Relaxed structures: amorphous Si42Hf32Ge26 oxide

A learned potential made each cell by melting and quenching, and DFT then relaxed it at 0 K.

A cell of the glass, with its volume free (Ge9Hf11O68Si14), relaxed in r2SCAN+rVV10:
102
Lattice="11.3162 0 0 0 11.3162 0 0 0 11.3162" pbc="T T T"
O 5.306 7.315 0.133
O 4.147 4.953 0.257
Hf 9.965 9.379 0.369
O 2.917 2.486 0.707
O 7.741 2.531 0.753
Ge 2.696 4.228 0.77
Ge 2.222 9.089 1.135
Hf 8.994 0.966 1.173
O 8.57 10.355 1.232
O 10.02 7.547 1.546
O 7.334 6.562 1.624
Si 5.813 7.117 1.639
O 0.481 9.459 1.554
O 3.544 10.066 1.667
O 2.159 7.559 2.001
O 5.67 8.555 2.389
O 2.574 4.566 2.514
Hf 8.917 5.931 2.533
O 5.856 11.133 2.532
O 10.341 0.854 2.555
O 5.017 6.126 2.651
Hf 0.307 7.688 2.704
Si 4.82 9.882 2.655
O 8.927 3.94 2.784
O 7.9 1.501 3.143
Ge 4.224 4.685 3.097
O 5.096 3.193 3.276
O 11.048 5.851 3.43
Ge 6.845 0.239 3.907
O 1.035 1.522 3.892
Si 8.452 2.893 3.908
Si 10.798 1.092 4.064
O 4.215 10.006 4.163
O 8.503 6.353 4.315
O 11.031 8.559 4.437
O 7.916 10.334 4.505
O 9.839 2.328 4.705
O 4.219 4.913 4.931
O 7.364 3.41 4.963
O 5.901 0.991 5.146
Ge 11.222 5.294 5.109
O 4.87 7.523 5.146
Hf 5.404 2.872 5.221
O 10.645 11.255 5.199
O 1.222 4.229 5.335
O 2.222 8.325 5.273
Ge 1.949 1.38 5.361
O 3.249 2.478 5.422
Ge 3.874 8.923 5.455
Hf 9.354 9.594 5.618
Si 0.7 8.189 5.751
Si 4.823 6.14 5.948
O 9.831 4.625 5.984
O 2.055 11.098 6.015
O 0.34 6.666 6.125
Hf 8.218 6.117 6.333
O 6.295 5.661 6.356
O 8.52 8.023 6.366
O 0.7 1.864 6.634
Hf 2.717 4.264 6.675
O 0.077 9.169 6.839
Hf 10.196 2.76 7.032
O 3.592 6.02 6.996
O 4.436 9.525 6.954
O 4.598 3.416 7.132
O 8.419 1.921 7.225
Hf 0.466 11.102 7.321
O 9.321 10.506 7.397
O 8.845 5.972 8.245
O 6.722 9.734 8.246
Si 5.25 9.043 8.297
O 1.761 4.428 8.37
O 5.98 1.805 8.476
O 5.357 7.472 8.547
O 10.676 1.105 8.601
Si 7.588 1.773 8.611
O 10.362 3.867 8.614
Si 4.957 3.062 8.695
O 1.75 10.622 8.707
Ge 8.302 10.176 8.791
Si 9.92 5.323 9.223
O 5.433 4.454 9.31
O 3.627 2.464 9.421
O 7.889 3.167 9.369
O 11.306 6.157 9.441
O 4.315 9.72 9.432
O 8.044 0.479 9.52
Si 1.462 5.446 9.625
O 2.688 6.478 9.705
Si 2.857 10.24 9.822
O 9.124 9.134 9.924
Hf 4.627 6.177 9.971
Si 11.01 1.27 10.178
O 1.188 1.803 10.23
Si 2.76 1.757 10.601
O 3.159 0.217 10.743
O 2.113 9.099 10.734
O 9.288 5.036 10.777
Ge 8.619 3.426 10.893
O 10.043 2.288 11.062
O 1.32 4.67 11.083
O 10.597 11.273 11.09

A cell of the glass, with its volume free (Ge9Hf11O68Si14), relaxed in r2SCAN+rVV10:
102
Lattice="11.4657 0 0 0 11.4657 0 0 0 11.4657" pbc="T T T"
O 8.453 0.442 0.114
Si 1.369 3.16 0.149
Si 3.152 5.441 0.124
O 1.902 6.5 0.415
O 2.058 10.135 0.37
O 8.307 8.64 0.758
O 0.453 4.202 0.927
O 2.013 1.954 1.042
Hf 8.039 6.702 1.118
O 6.103 6.712 1.435
Ge 7.553 3.302 1.456
O 10.049 6.054 1.509
O 6.141 0.4 1.633
Si 7.751 0.352 1.55
O 10.58 9.915 1.607
O 5.779 3.238 1.722
O 3.664 5.354 1.675
Si 9.119 9.314 1.982
Hf 0.995 9.746 1.979
O 7.712 4.838 2.239
O 0.623 7.789 2.344
O 7.978 1.829 2.409
Hf 2.447 6.907 2.512
O 8.304 10.635 2.507
Ge 2.296 1.635 2.677
Hf 5.593 5.346 2.709
O 2.959 9.009 2.706
O 3.85 0.842 2.88
O 9.196 8.052 3.044
O 1.145 0.311 3.106
Hf 5.719 1.663 3.137
O 1.161 5.598 3.472
Hf 10.538 6.584 3.472
O 2.513 3.012 3.683
O 4.073 6.576 3.733
Hf 3.946 10.34 3.901
O 5.342 3.664 4.121
O 6.677 6.333 4.109
O 0.715 9.676 4.249
O 5.724 11.248 4.277
O 9.744 5.022 4.412
Ge 1.554 4.225 4.509
Si 1.038 11.241 4.741
O 0.174 3.354 5.025
O 4.644 8.909 5.047
Si 3.998 7.429 5.136
O 2.361 7.662 5.146
O 2.625 11.193 5.113
O 11.214 7.433 5.164
O 6.61 1.936 5.284
Si 0.939 8.437 5.383
O 11.398 0.463 5.613
Si 5.882 3.366 5.626
Si 10.194 3.959 5.557
O 2.604 4.816 5.77
Ge 6.548 6.226 5.803
O 9.361 2.616 5.935
Hf 6.579 0.085 6.073
O 4.828 6.586 6.237
O 8.44 11.256 6.23
O 6.785 4.535 6.263
O 4.684 2.959 6.626
O 7.581 7.3 6.69
O 1.111 9.336 6.692
O 10.486 4.864 6.903
Hf 9.889 0.969 6.993
Ge 3.27 3.87 7.095
O 2.154 2.698 7.62
O 5.506 11.279 7.692
O 10.874 2.456 8.126
Si 7.146 7.632 8.231
O 6.159 8.895 8.245
Si 0.543 9.725 8.158
O 0.129 11.32 8.17
O 3.673 5.031 8.315
O 10.731 8.777 8.336
Ge 10.305 4.101 8.462
O 8.565 3.959 8.669
O 6.319 6.327 8.704
O 8.865 0.74 8.793
Hf 1.165 1.538 8.817
Si 5.69 10.272 8.973
O 8.444 7.858 9.124
O 1.7 9.375 9.224
Ge 5.041 5.352 9.323
O 2.603 0.524 9.684
Si 9.797 8.564 9.656
O 11.041 4.979 9.759
O 5.962 3.965 9.871
O 4.402 9.934 9.905
O 6.892 10.795 9.902
Si 8.437 11.294 10.048
Ge 7.686 4.267 10.114
O 9.475 10.056 10.165
Ge 2.739 10.369 10.238
O 0.606 2.391 10.455
O 4.257 6.142 10.662
O 10.604 7.669 10.717
O 8.08 5.777 10.872
O 2.648 4.028 11.003
O 8.181 3.081 11.331
Hf 11.328 5.958 11.458

A cell of the glass, with its volume free (Ge8Hf10O64Si14), relaxed in r2SCAN+rVV10:
96
Lattice="11.4675 0 0 0 11.4675 0 0 0 11.4675" pbc="T T T"
O 4.755 0.075 0.253
O 6.391 5.311 0.394
O 9.633 7.695 0.451
O 2.951 7.921 0.535
O 1.71 0.152 0.714
Si 0.539 10.41 0.789
Hf 3.369 1.537 1.031
O 4.964 2.8 0.989
O 2.01 5.325 1.076
O 9.842 1.987 1.239
Ge 6.677 2.67 1.196
O 9.297 4.939 1.164
O 10.506 10.828 1.162
Si 1.145 3.964 1.28
O 7.887 10.14 1.373
Ge 8.727 8.597 1.633
O 7.12 1.071 1.808
O 2.138 2.812 1.787
O 4.964 9.061 1.754
O 7.567 7.214 1.889
Si 3.799 7.971 1.929
O 1.01 9.377 1.925
Hf 5.922 10.735 1.925
Hf 9.169 0.404 2.143
O 4.422 6.486 2.064
Hf 6.204 5.907 2.409
O 0.082 4.12 2.513
O 6.906 3.855 2.625
Ge 10.226 5.221 2.629
O 4.208 0.455 2.807
O 10.971 6.738 2.991
O 9.474 8.859 3.193
O 2.992 8.275 3.313
Ge 1.656 9.368 3.534
O 8.778 2.379 3.742
O 6.576 10.321 3.73
O 8.979 4.997 3.85
Si 7.97 3.737 3.922
O 9.822 0.033 3.979
Si 10.525 7.927 4.007
O 2.211 10.879 4.216
Si 3.598 0.26 4.348
O 5.961 5.869 4.357
O 0.374 8.735 4.524
O 3.296 1.663 5.105
Si 6.3 10.911 5.204
O 7.076 0.857 5.295
Hf 9.016 1.163 5.313
O 7.134 3.8 5.302
O 9.817 7.277 5.302
O 4.678 10.974 5.301
O 4.486 3.936 5.516
Si 5.847 4.798 5.547
Si 3.884 2.63 6.277
O 6.932 10.037 6.429
O 9.865 2.43 6.643
Si 9.568 7.545 6.865
O 5.921 5.512 6.994
O 9.328 9.141 7.019
O 5.085 1.9 7.111
O 8.841 0.216 7.381
O 2.786 3.039 7.378
O 8.277 6.681 7.38
Si 8.182 10.177 7.456
O 10.805 7.094 7.774
Si 6.809 6.408 7.978
Ge 9.132 1.915 8.126
O 7.549 2.668 8.232
O 6.114 7.829 8.339
O 0.398 4.239 8.483
Ge 5.934 2.17 8.603
O 0.916 1.168 8.701
Hf 1.716 2.889 8.989
O 7.728 9.866 8.954
Hf 11.266 5.878 9.218
O 5.94 0.644 9.441
O 6.882 5.564 9.402
O 3.506 10.93 9.38
Si 6.68 8.782 9.546
O 5.109 3.388 9.575
O 9.873 2.054 9.656
Hf 1.769 0.022 10.039
O 9.596 5.259 10.126
O 1.36 6.589 10.118
Si 4.905 11.082 10.153
O 5.517 9.604 10.26
Ge 5.518 4.887 10.373
O 3.959 5.666 10.38
O 2.694 1.895 10.555
O 7.382 7.874 10.629
O 0.632 9.984 10.693
O 7.673 3.084 11.313
Hf 9.749 3.245 11.257
O 0.362 3.657 11.326
Hf 8.295 6.27 11.3
Ge 2.601 6.375 11.288

A cell of the glass, with its volume free (Ge9Hf11O68Si14), relaxed in r2SCAN+rVV10:
102
Lattice="11.1811 0 0 0 11.1811 0 0 0 11.1811" pbc="T T T"
O 7.413 6.727 0.506
Ge 1.154 9.754 0.678
O 2.366 2.854 0.868
O 3.41 5.637 1.01
O 0.306 8.233 0.998
O 9.764 4.241 1.123
O 6.231 4.37 1.065
O 7.26 9.137 1.091
Ge 5.418 9.42 1.083
O 0.633 0.05 1.495
O 2.702 9.315 1.504
O 5.187 7.802 1.682
Ge 2.755 4.258 1.826
O 5.178 10.624 2.341
O 8.965 7.336 2.479
Ge 10.542 8.17 2.483
Hf 9.563 5.233 2.703
Hf 6.895 7.362 2.675
O 9.756 9.737 2.663
O 9.45 1.253 2.789
Ge 10.688 0.025 2.861
O 4.069 3.661 2.852
Hf 6.069 4.047 3.041
O 7.579 5.404 2.989
Si 2.492 8.727 2.98
O 11.164 6.515 3.102
O 7.136 2.448 3.269
O 1.787 4.506 3.328
O 3.065 7.306 3.497
O 0.92 8.8 3.471
Si 8.121 1.25 3.712
O 7.371 10.986 3.661
Si 5.882 10.431 3.812
O 2.882 1.385 4.057
O 9.897 3.876 4.067
O 5.679 6.264 4.105
O 3.109 9.756 4.147
O 5.821 8.826 4.151
O 0.321 0.065 4.408
Hf 2.917 3.245 4.64
Hf 1.339 6.263 4.611
Si 3.379 0.085 4.817
O 4.996 0.066 4.93
O 5.043 3.443 5.002
O 7.913 7.319 5.218
O 8.492 1.341 5.283
Hf 4.116 7.898 5.335
O 10.122 8.887 5.351
Si 10.568 3.935 5.523
Si 6.584 6.404 5.505
Hf 0.727 9.622 5.481
O 0.786 3.076 5.678
O 3.016 5.336 5.656
O 11.098 5.473 5.73
O 1.904 7.853 5.686
O 7.125 4.956 5.955
Ge 8.626 8.641 6.187
O 2.453 11.12 6.168
Ge 5.902 3.812 6.484
O 5.514 7.076 6.478
O 7.396 9.842 6.527
O 9.448 3.33 6.571
Si 8.379 2.124 6.665
O 3.039 2.989 6.726
O 3.897 9.023 6.941
O 6.858 2.528 7.081
Si 3.283 4.573 7.113
O 4.823 4.64 7.601
O 0.965 9.587 7.569
Ge 2.682 10.046 7.644
Hf 1.06 2.729 7.829
O 8.629 1.065 7.896
O 9.172 8.582 7.859
O 0.004 1.059 8.06
O 2.031 4.833 8.077
Hf 7.605 10.233 8.486
O 10.912 3.916 8.572
O 0.354 7.077 8.801
O 3.357 11.031 8.855
O 6.04 0.137 9.043
Si 9.893 0.957 9.006
Hf 10.705 8.778 9.25
Ge 1.333 5.826 9.443
O 2.035 2.264 9.467
O 9.467 10.62 9.455
O 7.068 8.75 9.7
Si 4.636 0.077 9.836
O 2.938 6.512 9.813
O 8.001 4.699 10.122
O 9.745 2.023 10.187
O 3.827 3.984 10.209
O 1.036 9.832 10.159
Hf 9.916 4.006 10.336
O 5.488 5.911 10.3
Si 3.104 2.586 10.594
Si 3.953 5.547 10.629
O 4.245 1.42 10.67
O 9.407 8.16 10.662
O 0.561 5.022 10.758
O 4.67 9.966 10.827
Si 6.812 5.294 11.037
Si 7.85 8.201 10.997

A cell of the glass, with its volume free (Ge9Hf11O68Si14), relaxed in r2SCAN+rVV10:
102
Lattice="11.3574 0 0 0 11.3574 0 0 0 11.3574" pbc="T T T"
Ge 4.127 9.531 0.04
O 5.724 2.72 0.087
O 9.266 5.93 0.195
O 10.217 1.627 0.449
O 9.259 9.153 0.368
O 4.997 11.05 0.372
Hf 4.475 4.056 0.759
O 7.81 0.178 0.898
Ge 0.167 2.669 0.944
O 0.65 8.491 0.913
Hf 7.221 9.593 0.983
O 8.212 3.353 1.217
Si 10.5 8.913 1.399
Ge 9.221 4.74 1.468
O 3.276 9.202 1.482
O 3.258 3.019 1.828
O 10.842 4.068 1.778
O 1.096 1.614 1.937
Si 4.921 0.153 1.979
O 5.596 4.903 2.112
Ge 1.854 8.537 2.219
O 10.664 10.346 2.158
O 3.372 0.382 2.356
O 5.69 1.458 2.457
O 10.156 7.753 2.482
O 5.808 10.215 2.543
Si 2.566 1.791 2.595
Hf 7.547 2.059 2.59
O 7.638 8.371 2.585
O 8.543 5.71 2.762
O 2.458 7.118 2.951
Si 8.747 7.277 3.137
O 8.645 0.62 3.344
O 5.275 7.334 3.511
Ge 5.059 5.597 3.601
O 1.298 9.486 3.59
Si 11.318 10.398 3.65
O 3.391 5.051 3.874
O 0.229 0.542 4.132
O 2.429 1.963 4.196
O 7.506 3.121 4.154
Hf 5.855 9.026 4.31
Si 2.493 6.336 4.407
O 10.162 9.868 4.688
O 0.955 6.211 4.835
O 8.857 7.285 4.75
Ge 8.932 11.168 4.821
Si 1.343 1.189 5.134
O 5.872 5.186 5.133
O 4.308 9.916 5.145
O 7.579 10.037 5.111
O 3.486 6.871 5.62
O 9.365 4.521 5.665
Hf 10.594 6.156 5.842
O 2.009 11.237 5.834
Hf 7.392 3.822 5.976
O 6.388 7.974 5.992
O 9.382 0.908 6.075
O 0.626 2.227 6.097
Si 3.349 10.486 6.33
O 5.88 2.561 6.411
Hf 8.381 8.52 6.419
Hf 5.17 6.438 6.615
Hf 10.536 3.273 6.931
O 10.033 7.612 7.002
O 4.117 0.248 7.206
O 0.009 5.01 7.194
O 2.887 9.262 7.337
O 8.536 2.761 7.439
O 6.995 5.49 7.352
Ge 5.48 1.262 7.458
O 6.856 0.171 7.595
O 9.177 10.085 7.568
Hf 8.645 0.737 7.951
O 4.375 5.391 8.083
O 7.749 8.1 8.353
O 4.99 8.15 8.433
Si 3.363 8.486 8.663
O 11.113 2.855 8.815
O 2.102 4.367 8.898
Si 7.378 5.365 8.938
O 8.99 5.418 9.021
O 2.662 7.075 9.032
O 5.257 1.848 9.093
Si 3.218 5.504 9.194
Hf 9.228 9.155 9.39
O 6.812 3.972 9.457
Si 0.749 3.846 9.619
Ge 6.369 8.107 9.59
O 10.329 7.597 9.823
O 9.55 11.217 9.757
O 7.797 1.662 9.928
O 3.246 9.53 9.915
Si 6.386 2.547 9.998
O 6.659 6.424 9.964
Si 10.027 6.048 10.109
O 11.352 5.168 10.175
O 7.346 9.504 10.248
O 3.763 5.245 10.712
O 1.226 3.064 10.982
Ge 8.909 0.845 11.071
O 5.527 8.432 11.327

A cell of the glass, with its volume free (Ge8Hf10O64Si14), relaxed in r2SCAN+rVV10:
96
Lattice="10.8811 0 0 0 10.8811 0 0 0 10.8811" pbc="T T T"
O 4.091 3.159 0.215
O 1.152 4.2 0.213
Si 10.43 1.482 0.264
O 10.779 6.384 0.293
Hf 5.36 4.985 0.398
O 9.293 0.501 0.691
O 2.663 8.213 0.78
Hf 8.585 9.474 0.821
O 6.167 6.568 1.216
O 3.024 1.278 1.317
Si 0.603 5.365 1.309
O 0.584 2.03 1.373
O 8.63 7.586 1.378
Si 4.413 2.441 1.704
O 5.362 1.133 1.861
O 5.711 3.595 1.942
O 7.096 10.021 1.989
O 1.866 6.007 2.092
Si 7.542 6.624 2.069
Si 2.183 7.611 2.192
O 7.927 5.062 2.344
O 10.563 4.649 2.445
Si 6.395 0.341 2.769
O 0.817 8.221 2.777
O 3.385 3.06 2.853
Hf 1.801 1.57 3.007
O 3.55 7.777 3.089
O 7.604 1.365 3.286
O 1.215 10.66 3.255
O 9.594 9.818 3.387
Hf 7.132 3.571 3.453
O 7.193 7.356 3.518
Si 0.272 9.438 3.735
Si 10.632 4.15 3.989
O 0.86 2.992 4.105
O 5.714 10.624 4.15
O 4.039 5.177 4.272
Ge 3.806 6.835 4.491
O 3.259 1.288 4.582
O 5.656 2.784 4.609
O 9.128 3.608 4.561
O 6.695 5.059 4.72
Hf 8.576 0.13 4.789
Hf 3.876 3.314 4.872
Si 6.875 6.613 4.886
O 0.032 5.414 4.968
O 3.224 9.462 5.244
Ge 4.257 10.828 5.151
O 10.4 0.688 5.283
O 0.487 9.03 5.285
O 5.353 7.341 5.433
O 2.362 6.87 5.482
O 8.035 1.71 5.935
O 7.851 6.929 6.109
Si 8.742 3.116 6.191
Ge 1.179 5.707 6.229
O 8.069 9.717 6.175
O 2.052 4.229 6.548
Hf 1.935 8.686 6.619
O 4.874 0.245 6.757
Ge 10.858 1.328 6.816
O 1.704 1.617 6.839
O 10.17 2.955 6.969
O 4.066 3.1 7.013
O 7.81 4.114 7.011
Ge 8.091 8.307 7.14
Si 5.059 7.314 7.176
O 0.699 7.017 7.263
O 5.154 5.762 7.445
O 3.728 8.088 7.434
Si 2.485 2.866 7.577
Hf 6.066 3.993 7.892
O 6.3 8.275 7.852
O 10.185 0.35 8.132
Ge 4.803 1.009 8.312
O 9.2 7.936 8.341
O 1.348 9.676 8.264
O 6.075 2.118 8.564
O 10.3 5.327 8.756
O 3.228 1.744 8.856
O 1.521 3.326 8.877
Si 0.228 10.367 9.183
Hf 10.865 7.242 9.322
O 1.976 7.224 9.425
Ge 5.792 9.098 9.5
O 4.881 10.559 9.451
Ge 0.038 4.033 9.621
O 6.374 4.665 9.673
O 4.686 7.87 9.958
O 0.767 0.723 10.192
O 9.911 2.725 10.199
O 7.35 9.292 10.166
O 10.431 9.256 10.176
Si 3.223 7.295 10.424
Hf 2.316 2.308 10.665
O 3.633 5.791 10.846
